Relaxed crystal structures

As2Se2S (C2/m), relaxed in rev-vdW-DF2:
{"group": "C2/m", "cell": {"a": 13.405, "b": 3.718, "c": 9.384, "beta": 96.57}, "sites": [["As", "4i", 0.1097, 0, 0.4285], ["As", "4i", 0.2947, 0, 0.8669], ["Se", "4i", 0.2756, 0, 0.3355], ["Se", "4i", 0.4755, 0, 0.7239], ["S", "4i", 0.1374, 0, 0.9629]]}

NaAsSeS (Cc), relaxed in rev-vdW-DF2:
{"group": "Cc", "cell": {"a": 12.888, "b": 5.696, "c": 5.718, "beta": 112.22}, "sites": [["Na", "4a", 0.235, 0.2628, 0.68], ["As", "4a", 0.0276, 0.2216, 0.0161], ["Se", "4a", 0.9839, 0.2093, 0.4116], ["S", "4a", 0.2116, 0.2364, 0.1596]]}

As2Te2S (C2), relaxed in rev-vdW-DF2:
{"group": "C2", "cell": {"a": 12.557, "b": 4.19, "c": 12.589, "beta": 122.52}, "sites": [["As", "4c", 0.1962, 0.8827, 0.8469], ["As", "4c", 0.211, 0.865, 0.6051], ["Te", "4c", 0.0915, 0.47, 0.927], ["Te", "4c", 0.0829, 0.4641, 0.4023], ["S", "4c", 0.301, 0.5343, 0.7785]]}

KAsSe2 (Cc), relaxed in rev-vdW-DF2:
{"group": "Cc", "cell": {"a": 6.444, "b": 12.328, "c": 6.822, "beta": 88.92}, "sites": [["K", "4a", 0.388, 0.2362, 0.78], ["As", "4a", -0.1953, 0.0186, -0.1383], ["Se", "4a", 0.5345, 0.0278, 0.1222], ["Se", "4a", 0.8879, 0.1994, 0.7899]]}

NaAsSeS (Pm), relaxed in rev-vdW-DF2:
{"group": "Pm", "cell": {"a": 4.086, "b": 3.848, "c": 6.038, "beta": 94.89}, "sites": [["Na", "1b", 0.55, 0.5, 0.414], ["As", "1a", -0.0154, 0, -0.0017], ["Se", "1b", 0.5749, 0.5, 0.9081], ["S", "1a", 0.0438, 0, 0.363]]}

KAsSeS (Pm), relaxed in rev-vdW-DF2:
{"group": "Pm", "cell": {"a": 4.659, "b": 3.879, "c": 6.596, "beta": 94.12}, "sites": [["K", "1b", 0.56, 0.5, 0.414], ["As", "1a", -0.0089, 0, -0.0034], ["Se", "1b", 0.6353, 0.5, 0.9171], ["S", "1a", 0.0485, 0, 0.3264]]}

KAsSeS (Cm), relaxed in rev-vdW-DF2:
{"group": "Cm", "cell": {"a": 12.518, "b": 3.853, "c": 4.648, "beta": 94.25}, "sites": [["K", "2a", 0, 0, 0], ["As", "2a", 0.2712, 0, 0.4255], ["Se", "2a", 0.7312, 0, 0.0614], ["S", "2a", 0.4439, 0, 0.4877]]}

RbAsSeS (Cm), relaxed in rev-vdW-DF2:
{"group": "Cm", "cell": {"a": 12.888, "b": 3.885, "c": 4.874, "beta": 89.4}, "sites": [["Rb", "2a", 0, 0, 0], ["As", "2a", 0.2625, 0, 0.4648], ["Se", "2a", 0.7282, 0, 0.1268], ["S", "2a", 0.4287, 0, 0.5007]]}

KAsSeS (Cm), relaxed in r2SCAN:
{"group": "Cm", "cell": {"a": 12.681, "b": 3.783, "c": 4.881, "beta": 96.39}, "sites": [["K", "2a", 0, 0, 0], ["As", "2a", 0.2772, 0, 0.4106], ["Se", "2a", 0.7359, 0, 0.0651], ["S", "2a", 0.4469, 0, 0.4826]]}

KAsSeS (Cc), relaxed in rev-vdW-DF2:
{"group": "Cc", "cell": {"a": 13.055, "b": 6.181, "c": 6.108, "beta": 106.77}, "sites": [["K", "4a", 0.243, 0.2635, 0.68], ["As", "4a", 0.0184, 0.2115, 0.0259], ["Se", "4a", 0.9755, 0.1736, 0.5985], ["S", "4a", 0.1918, 0.234, 0.1476]]}

KAsSeS (P1), relaxed in rev-vdW-DF2:
{"group": "P1", "cell": {"a": 6.672, "b": 6.16, "c": 6.065, "alpha": 88.02, "beta": 106.36, "gamma": 74.92}, "sites": [["K", "1a", 0.494, 0.133, 0.694], ["K", "1a", 0.5311, 0.6084, 0.204], ["As", "1a", 0.0432, 0.2068, 0.0232], ["As", "1a", 0.0579, 0.7814, 0.533], ["Se", "1a", 0.9591, 0.1964, 0.5882], ["Se", "1a", 0.9777, 0.8312, 0.0997], ["S", "1a", 0.3922, 0.1435, 0.1604], ["S", "1a", 0.4113, 0.6619, 0.6652]]}
